Relaxed structures: P42/nmc HfO2(100) on Pnnm FeAs2(010)

4 cells of HfO2(100) on 5 of FeAs2(010), with [001] along [100]; the film is strained by +1.7% and +0.4% in the plane and −0.5% along its normal. The learned potential PET-MAD placed the film on the substrate, for up to three pairs of terminations. DFT then relaxed up to 6 Å on each side of the interface, with the rest of the substrate held and the rest of the film rigid, and the same atoms of each slab alone.

The interface (80 As, 40 Fe, 44 Hf and 88 O atoms), relaxed in r2SCAN+rVV10:
252
Lattice="0 5.2411 0 -14.3178 0 0 0 0 56" pbc="T T F"
As -14.315 4.291 7.019
As -11.451 4.291 7.019
As -8.588 4.291 7.019
As -5.724 4.291 7.019
As -2.861 4.291 7.019
Fe -12.887 2.688 7.977
Fe -10.023 2.688 7.977
Fe -7.16 2.688 7.977
Fe -4.296 2.688 7.977
Fe -1.433 2.688 7.977
As -14.313 0.962 8.661
As -11.449 0.962 8.661
As -8.586 0.962 8.661
As -5.722 0.962 8.661
As -2.859 0.962 8.661
As -12.884 3.563 10.049
As -10.021 3.563 10.049
As -7.157 3.563 10.049
As -4.294 3.563 10.049
As -1.43 3.563 10.049
Fe -14.315 0.005 10.838
Fe -11.451 0.005 10.838
Fe -8.588 0.005 10.838
Fe -5.724 0.005 10.838
Fe -2.861 0.005 10.838
As -12.884 1.667 11.654
As -10.02 1.667 11.654
As -7.157 1.667 11.654
As -4.293 1.667 11.654
As -1.43 1.667 11.654
As -11.454 4.306 12.974
As -8.591 4.306 12.974
As -5.727 4.306 12.974
As -2.864 4.306 12.974
As 0 4.306 12.974
Fe -12.886 2.621 13.792
Fe -10.022 2.621 13.792
Fe -7.159 2.621 13.792
Fe -4.295 2.621 13.792
Fe -1.432 2.621 13.792
As -11.454 0.936 14.61
As -8.591 0.936 14.61
As -5.727 0.936 14.61
As -2.864 0.936 14.61
As 0 0.936 14.61
As -12.886 3.556 15.95
As -10.022 3.556 15.95
As -7.159 3.556 15.95
As -4.295 3.556 15.95
As -1.432 3.556 15.95
Fe -11.454 0 16.768
Fe -8.591 0 16.768
Fe -5.727 0 16.768
Fe -2.864 0 16.768
Fe 0 0 16.768
As -12.886 1.685 17.586
As -10.022 1.685 17.586
As -7.159 1.685 17.586
As -4.295 1.685 17.586
As -1.432 1.685 17.586
As -11.454 4.306 18.927
As -8.591 4.306 18.927
As -5.727 4.306 18.927
As -2.864 4.306 18.927
As 0 4.306 18.927
Fe -12.886 2.621 19.744
Fe -10.022 2.621 19.744
Fe -7.159 2.621 19.744
Fe -4.295 2.621 19.744
Fe -1.432 2.621 19.744
As -11.454 0.936 20.562
As -8.591 0.936 20.562
As -5.727 0.936 20.562
As -2.864 0.936 20.562
As 0 0.936 20.562
As -12.886 3.556 21.903
As -10.022 3.556 21.903
As -7.159 3.556 21.903
As -4.295 3.556 21.903
As -1.432 3.556 21.903
Fe -11.454 0 22.721
Fe -8.591 0 22.721
Fe -5.727 0 22.721
Fe -2.864 0 22.721
Fe 0 0 22.721
As -12.886 1.685 23.539
As -10.022 1.685 23.539
As -7.159 1.685 23.539
As -4.295 1.685 23.539
As -1.432 1.685 23.539
As -5.731 4.285 24.85
As -2.86 4.285 24.85
As -14.312 4.279 24.864
As -11.454 4.304 24.892
As -8.597 4.279 24.865
Fe -12.873 2.625 25.708
Fe -10.036 2.624 25.709
Fe -7.177 2.606 25.697
Fe -4.296 2.622 25.676
Fe -1.414 2.607 25.696
As -14.3 0.917 26.479
As -8.609 0.916 26.482
As -5.72 0.922 26.465
As -2.872 0.923 26.465
As -11.455 0.939 26.55
As -7.134 3.613 27.813
As -4.295 3.587 27.839
As -1.458 3.614 27.812
As -12.886 3.621 27.88
As -10.023 3.621 27.884
Fe -5.723 5.225 28.616
Fe -2.867 5.226 28.615
Fe -8.519 0.02 28.67
Fe -0.068 0.022 28.667
Fe -11.462 0.125 28.792
As -7.11 1.634 29.204
As -1.482 1.635 29.203
As -4.296 1.588 29.268
As -12.983 1.757 29.429
As -9.93 1.753 29.427
O -7.266 2.286 30.904
O -1.329 2.289 30.902
O -4.298 2.416 30.942
O -11.453 5.136 30.933
O -7.984 4.907 31.084
O -0.612 4.913 31.089
Hf -9.789 3.946 31.185
Hf -13.123 3.955 31.188
Hf -6.09 4.074 31.235
Hf -2.503 4.077 31.236
O -4.297 4.942 31.504
O -11.46 2.827 31.795
Hf -7.863 1.286 32.739
Hf -0.729 1.291 32.736
Hf -4.296 1.302 32.835
O -13.707 2.906 32.814
O -9.214 2.894 32.814
O -13.224 0.208 32.883
O -9.683 0.198 32.887
O -6.162 0.217 32.911
O -2.432 0.221 32.911
Hf -11.451 1.155 32.889
O -5.989 2.814 32.914
O -2.605 2.816 32.914
O -11.456 2.185 34.609
O -4.297 4.825 34.649
O -7.842 2.082 34.662
O -0.75 2.083 34.663
O -4.297 2.182 34.714
Hf -13.294 3.761 34.689
Hf -9.621 3.761 34.688
Hf -6.065 3.774 34.719
Hf -2.529 3.775 34.719
O -7.876 4.725 34.748
O -0.719 4.728 34.748
O -11.456 4.764 34.659
O -13.245 0.084 36.445
O -9.666 0.084 36.445
O -6.087 0.084 36.445
O -2.507 0.084 36.445
Hf -11.456 1.11 36.445
Hf -7.876 1.11 36.445
Hf -4.297 1.11 36.445
Hf -0.717 1.11 36.445
O -13.246 2.701 36.445
O -9.666 2.701 36.445
O -6.087 2.701 36.445
O -2.507 2.701 36.445
O -11.456 2.146 38.218
O -7.877 2.146 38.218
O -4.297 2.146 38.218
O -0.718 2.146 38.218
Hf -13.246 3.738 38.219
Hf -9.666 3.738 38.219
Hf -6.087 3.738 38.219
Hf -2.507 3.738 38.219
O -11.456 4.763 38.218
O -7.876 4.763 38.218
O -4.297 4.763 38.218
O -0.717 4.763 38.218
O -13.245 0.084 39.992
O -9.666 0.084 39.992
O -6.087 0.084 39.992
O -2.507 0.084 39.992
Hf -11.456 1.11 39.992
Hf -7.876 1.11 39.992
Hf -4.297 1.11 39.992
Hf -0.717 1.11 39.992
O -13.246 2.701 39.992
O -9.666 2.701 39.992
O -6.087 2.701 39.992
O -2.507 2.701 39.992
O -11.456 2.146 41.766
O -7.877 2.146 41.766
O -4.297 2.146 41.766
O -0.718 2.146 41.766
Hf -13.246 3.738 41.766
Hf -9.666 3.738 41.766
Hf -6.087 3.738 41.766
Hf -2.507 3.738 41.766
O -11.456 4.763 41.766
O -7.876 4.763 41.766
O -4.297 4.763 41.766
O -0.717 4.763 41.766
O -13.245 0.084 43.54
O -9.666 0.084 43.54
O -6.087 0.084 43.54
O -2.507 0.084 43.54
Hf -11.456 1.11 43.54
Hf -7.876 1.11 43.54
Hf -4.297 1.11 43.54
Hf -0.717 1.11 43.54
O -13.246 2.701 43.54
O -9.666 2.701 43.54
O -6.087 2.701 43.54
O -2.507 2.701 43.54
Hf -13.243 3.8 45.197
Hf -9.664 3.8 45.197
Hf -6.085 3.8 45.197
Hf -2.505 3.8 45.197
O -11.455 4.738 45.203
O -7.876 4.738 45.203
O -4.296 4.738 45.203
O -0.717 4.738 45.203
O -11.457 2.134 45.369
O -7.878 2.134 45.369
O -4.298 2.134 45.369
O -0.719 2.134 45.369
O -13.246 3.021 47.122
O -9.666 3.021 47.122
O -6.087 3.021 47.122
O -2.507 3.021 47.122
O -13.244 0.46 47.178
O -9.664 0.46 47.178
O -6.085 0.46 47.178
O -2.505 0.46 47.178
Hf -11.455 1.633 47.433
Hf -7.875 1.633 47.433
Hf -4.296 1.633 47.433
Hf -0.716 1.633 47.433
Hf -13.244 4.314 48.661
Hf -9.665 4.314 48.661
Hf -6.086 4.314 48.661
Hf -2.506 4.314 48.661
O -11.456 3.003 48.944
O -7.876 3.003 48.944
O -4.297 3.003 48.944
O -0.717 3.003 48.944
O -11.455 0.209 49.008
O -7.875 0.209 49.008
O -4.296 0.209 49.008
O -0.716 0.209 49.008

The strained slab of P42/nmc HfO2(100) alone (44 Hf and 88 O atoms), relaxed in r2SCAN+rVV10:
132
Lattice="0 5.2411 0 -14.3178 0 0 0 0 32" pbc="T T F"
O -11.456 0.224 7
O -7.876 0.224 7
O -4.297 0.224 7
O -0.718 0.225 7
O -11.456 3.017 7.059
O -7.877 3.017 7.059
O -4.297 3.017 7.059
O -0.717 3.016 7.058
Hf -13.246 4.329 7.343
Hf -9.666 4.328 7.344
Hf -6.087 4.329 7.344
Hf -2.507 4.329 7.343
Hf -11.456 1.644 8.566
Hf -7.876 1.644 8.567
Hf -4.297 1.644 8.567
Hf -0.718 1.644 8.567
O -13.246 0.47 8.825
O -9.666 0.47 8.824
O -6.087 0.47 8.825
O -2.507 0.47 8.825
O -13.245 3.028 8.872
O -9.666 3.028 8.872
O -6.087 3.028 8.872
O -2.507 3.028 8.872
O -11.455 2.149 10.628
O -7.876 2.148 10.628
O -4.296 2.148 10.628
O -0.717 2.148 10.628
Hf -13.248 3.805 10.798
Hf -9.669 3.805 10.798
Hf -6.089 3.805 10.798
Hf -2.51 3.805 10.798
O -11.458 4.75 10.79
O -7.878 4.749 10.79
O -4.299 4.749 10.79
O -0.719 4.749 10.79
O -13.247 0.087 12.454
O -9.667 0.087 12.454
O -6.088 0.087 12.454
O -2.508 0.087 12.454
Hf -11.457 1.112 12.455
Hf -7.877 1.112 12.455
Hf -4.298 1.112 12.455
Hf -0.719 1.112 12.455
O -13.247 2.704 12.454
O -9.667 2.704 12.454
O -6.088 2.704 12.454
O -2.509 2.704 12.454
O -11.457 2.149 14.228
O -7.878 2.149 14.228
O -4.298 2.149 14.228
O -0.719 2.149 14.228
Hf -13.247 3.74 14.228
Hf -9.667 3.74 14.228
Hf -6.088 3.74 14.228
Hf -2.508 3.74 14.228
O -11.457 4.766 14.228
O -7.877 4.766 14.228
O -4.298 4.766 14.228
O -0.719 4.766 14.228
O -13.247 0.087 16.002
O -9.667 0.087 16.002
O -6.088 0.087 16.002
O -2.508 0.087 16.002
Hf -11.457 1.112 16.002
Hf -7.877 1.112 16.002
Hf -4.298 1.112 16.002
Hf -0.719 1.112 16.002
O -13.247 2.704 16.002
O -9.667 2.704 16.002
O -6.088 2.704 16.002
O -2.509 2.704 16.002
O -11.457 2.149 17.776
O -7.878 2.149 17.776
O -4.298 2.149 17.776
O -0.719 2.149 17.776
Hf -13.247 3.74 17.776
Hf -9.667 3.74 17.776
Hf -6.088 3.74 17.776
Hf -2.508 3.74 17.776
O -11.457 4.766 17.776
O -7.877 4.766 17.776
O -4.298 4.766 17.776
O -0.719 4.766 17.776
O -13.247 0.087 19.549
O -9.667 0.087 19.549
O -6.088 0.087 19.549
O -2.508 0.087 19.549
Hf -11.457 1.112 19.55
Hf -7.877 1.112 19.55
Hf -4.298 1.112 19.55
Hf -0.719 1.112 19.55
O -13.247 2.704 19.55
O -9.667 2.704 19.55
O -6.088 2.704 19.55
O -2.509 2.704 19.55
Hf -13.245 3.802 21.206
Hf -9.665 3.802 21.206
Hf -6.086 3.802 21.206
Hf -2.506 3.802 21.206
O -11.456 4.741 21.213
O -7.877 4.741 21.213
O -4.297 4.741 21.213
O -0.718 4.741 21.213
O -11.458 2.136 21.378
O -7.879 2.136 21.378
O -4.299 2.136 21.378
O -0.72 2.136 21.378
O -13.247 3.024 23.132
O -9.667 3.024 23.132
O -6.088 3.024 23.132
O -2.509 3.024 23.132
O -13.245 0.463 23.188
O -9.665 0.463 23.188
O -6.086 0.463 23.188
O -2.506 0.463 23.188
Hf -11.456 1.635 23.442
Hf -7.876 1.635 23.442
Hf -4.297 1.635 23.442
Hf -0.717 1.635 23.442
Hf -13.246 4.317 24.671
Hf -9.666 4.317 24.671
Hf -6.087 4.317 24.671
Hf -2.507 4.317 24.671
O -11.456 0.212 25.018
O -7.876 0.212 25.018
O -4.297 0.212 25.018
O -0.718 0.212 25.018
O -11.457 3.006 24.953
O -7.877 3.006 24.953
O -4.298 3.006 24.953
O -0.719 3.006 24.953
